Relaxed point defects in Mg3Ag2 (R-3m)

Each is one defect in a periodic cell, named by the atoms that it adds and removes. Nearby atoms may have rearranged, and its site needn't be the most stable one. Unless it was free, the lattice is the bulk crystal's, which may come from another functional.

One Mg vacancy (Ag24Mg35), relaxed in r2SCAN:
59
Lattice="9.435 0 0 0 2.7237 -9.6826 -2.3588 9.5328 9.6826" pbc="T T T"
Mg 0.009 2.754 -6.728
Mg 4.723 2.758 -6.693
Ag 7.088 4.113 -5.853
Ag 2.356 4.085 -5.829
Mg 4.731 5.439 -4.871
Mg 7.101 1.377 -4.85
Mg -0.002 5.429 -4.821
Ag 0.011 2.708 -3.855
Ag 4.72 2.681 -3.889
Ag 2.373 6.803 -3.918
Ag 7.064 6.861 -3.936
Mg 2.373 4.098 -3.025
Mg 7.071 4.107 -3.041
Mg 0.028 8.138 -2.978
Mg 4.69 8.192 -2.993
Ag 2.441 1.414 -1.933
Ag 7.011 1.408 -1.93
Ag 4.689 5.489 -1.882
Ag 7.086 9.441 -1.907
Ag 0.023 5.305 -1.804
Ag 2.334 9.608 -1.8
Mg 4.719 2.776 -1.096
Mg 7.105 6.732 -1.138
Mg 2.333 6.848 -1.078
Mg 0.021 2.425 -1.022
Mg -0.17 11.035 -1.027
Mg 4.876 11 -1.042
Mg 4.724 0.002 -0.009
Mg 7.175 3.992 -0.03
Mg 2.284 4.06 -0.019
Mg 4.804 8.202 0.001
Mg -0.086 8.271 0.011
Mg 7.258 1.227 1.008
Mg 2.213 1.262 1.023
Mg 7.068 9.836 1.003
Mg 4.755 5.414 1.06
Mg -0.016 5.53 1.119
Mg 2.37 9.485 1.079
Ag 4.755 2.654 1.782
Ag 7.065 6.957 1.785
Ag 0.003 2.821 1.888
Ag 2.4 6.772 1.864
Ag 4.648 10.848 1.915
Ag 0.078 10.854 1.912
Mg 2.399 4.069 2.975
Mg 7.061 4.124 2.959
Mg 0.018 8.155 3.022
Mg 4.716 8.164 3.007
Ag 7.077 9.554 3.836
Ag 0.025 5.401 3.917
Ag 4.716 5.459 3.9
Ag 2.368 9.581 3.871
Mg 7.091 6.833 4.803
Mg -0.012 10.885 4.831
Mg 2.358 6.823 4.853
Ag 0.001 8.149 5.834
Ag 4.733 8.176 5.811
Mg 2.366 9.504 6.676
Mg 7.079 9.508 6.71
